Relaxed structures from a DFT study of the reaction CuCl* → Cu* + Cl* on Al-terminated θ-CuAl2(001) precovered with 4.1 CH3 per nm²

They can include metastable forms and reference structures, such as a clean host or a free molecule. Learned potentials proposed many of the starting structures, and made any amorphous part.

A slab (Al64C6Cu24H18), relaxed in rev-vdW-DF2 with the first 48 atoms held:
112
Lattice="12.0884 0 0 0 12.0884 0 0 0 22.5" pbc="T T F"
Al 3.979 0.957 6
Al 10.023 0.957 6
Al 0.957 2.065 6
Al 7.001 2.065 6
Al 5.088 3.979 6
Al 11.132 3.979 6
Al 2.065 5.088 6
Al 8.11 5.088 6
Al 3.979 7.001 6
Al 10.023 7.001 6
Al 0.957 8.11 6
Al 7.001 8.11 6
Al 5.088 10.023 6
Al 11.132 10.023 6
Al 2.065 11.132 6
Al 8.11 11.132 6
Cu 0 0 7.218
Cu 6.044 0 7.218
Cu 3.022 3.022 7.218
Cu 9.066 3.022 7.218
Cu 0 6.044 7.218
Cu 6.044 6.044 7.218
Cu 3.022 9.066 7.218
Cu 9.066 9.066 7.218
Al 2.065 0.957 8.435
Al 8.11 0.957 8.435
Al 5.088 2.065 8.435
Al 11.132 2.065 8.435
Al 0.957 3.979 8.435
Al 7.001 3.979 8.435
Al 3.979 5.088 8.435
Al 10.023 5.088 8.435
Al 2.065 7.001 8.435
Al 8.11 7.001 8.435
Al 5.088 8.11 8.435
Al 11.132 8.11 8.435
Al 0.957 10.023 8.435
Al 7.001 10.023 8.435
Al 3.979 11.132 8.435
Al 10.023 11.132 8.435
Cu 0 0 9.653
Cu 6.044 0 9.653
Cu 3.022 3.022 9.653
Cu 9.066 3.022 9.653
Cu 0 6.044 9.653
Cu 6.044 6.044 9.653
Cu 3.022 9.066 9.653
Cu 9.066 9.066 9.653
Al 8.17 5.143 10.718
Al 3.969 0.935 10.787
Al 9.963 0.909 10.753
Al 0.923 2.106 10.791
Al 5.09 3.996 10.815
Al 0.982 8.056 10.821
Al 7.005 8.12 10.819
Al 5.099 10.018 10.771
Al 11.142 9.973 10.765
Al 2.074 11.123 10.815
Al 7.036 2.049 10.875
Al 11.088 4.036 10.919
Al 2.082 5.124 10.871
Al 3.955 6.995 10.883
Al 10.078 7.04 10.869
Al 8.077 11.084 10.878
Cu 9.082 3.007 12.115
Cu 3.055 3.059 12.14
Cu 5.992 6.081 12.14
Cu 2.985 9.048 12.132
Cu 9.075 9.059 12.144
Cu 0.003 12.064 12.09
Cu 12.057 6.044 12.215
Cu 6.125 12.066 12.165
Al 5.179 2.061 13.011
Al 7.092 4.029 13.038
Al 8.263 6.787 12.98
Al 5.26 8.355 13.004
Al 0.698 9.901 12.98
Al 9.889 11.309 12.996
Al 2.119 0.9 13.074
Al 11.123 1.999 13.077
Al 0.905 3.852 13.058
Al 4.005 11.134 13.109
Al 1.607 7.413 13.497
Al 8.021 1.157 13.567
Al 4.457 4.638 13.553
Al 10.149 4.844 13.587
Al 10.843 7.942 13.598
Al 7.225 10.195 13.564
C 2.036 7.26 15.427
C 7.758 1.561 15.514
C 4.271 4.77 15.527
C 10.342 4.507 15.55
H 3.117 7.298 15.617
C 10.542 7.995 15.575
C 7.394 10.191 15.555
H 7.745 2.641 15.726
H 10.264 3.437 15.798
H 6.818 1.129 15.893
H 3.228 4.694 15.864
H 11.309 4.873 15.929
H 4.698 5.702 15.924
H 1.631 6.347 15.889
H 9.535 7.664 15.867
H 1.575 8.128 15.925
H 10.663 9.041 15.906
H 7.417 9.141 15.89
H 8.292 10.692 15.944
H 4.831 3.927 15.962
H 6.509 10.667 16.005
H 8.585 1.117 16.091
H 9.546 5.041 16.095
H 11.275 7.381 16.117
